Relaxed surfaces of BeZnTe2 (R3m)

Miller indices refer to the conventional cell with roughly a = 4.1 Å, c = 20.1 Å. A slab's termination, or an adsorbate's site, needn't be the most stable one. Unless it was free, the lattice is the bulk crystal's, which may come from another functional.

A (11-20) slab with NH3 added as an adsorbate (Be5H3NTe10Zn5), relaxed in r2SCAN with the first 12 atoms held:
24
Lattice="7.2136 0 0 2.4045 6.8207 0 0 0 22.5896" pbc="T T F"
Te 7.256 2.436 5.569
Te 4.788 6.123 5.896
Zn 5.101 3.604 6.314
Be 0.242 0.231 6.461
Zn 8.287 3.366 7.817
Te 3.514 2.425 7.942
Te 8.32 6.031 8.006
Be 5.921 6.806 7.967
Te 7.151 2.448 10.045
Zn 4.71 3.414 10.045
Te 4.74 6.057 10.045
Be 9.545 6.802 10.045
Te 8.337 6.049 12.054
Be 5.931 6.79 12.112
Te 3.517 2.424 12.165
Zn 8.286 3.39 12.24
Zn 5.118 3.602 13.789
Be 0.003 0.001 14.048
Te 4.805 6.111 14.199
Te 7.28 2.455 14.511
H 8.701 5.062 15.262
N 8.741 6.079 15.349
H 7.768 6.391 15.353
H 9.131 6.291 16.263

A (11-20) slab with NH3 added as an adsorbate (Be5H3NTe10Zn5), relaxed in r2SCAN with the first 12 atoms held:
24
Lattice="7.2136 0 0 2.4045 6.8207 0 0 0 22.5896" pbc="T T F"
Te 7.256 2.436 5.569
Te 4.788 6.123 5.896
Zn 5.101 3.604 6.314
Be 0.242 0.231 6.461
Zn 8.287 3.366 7.817
Te 3.514 2.425 7.942
Te 8.32 6.031 8.006
Be 5.921 6.806 7.967
Te 7.151 2.448 10.045
Zn 4.71 3.414 10.045
Te 4.74 6.057 10.045
Be 9.545 6.802 10.045
Te 3.528 2.43 12.137
Te 8.323 6.035 12.099
Be 5.913 6.808 12.118
Zn 8.298 3.363 12.25
Be 0.249 0.25 13.645
Zn 4.816 3.465 14.144
Te 4.774 6.099 14.19
Te 7.216 2.46 14.494
H 3.632 1.732 15.702
N 3.662 2.75 15.743
H 2.693 3.057 15.665
H 4.006 3.02 16.658
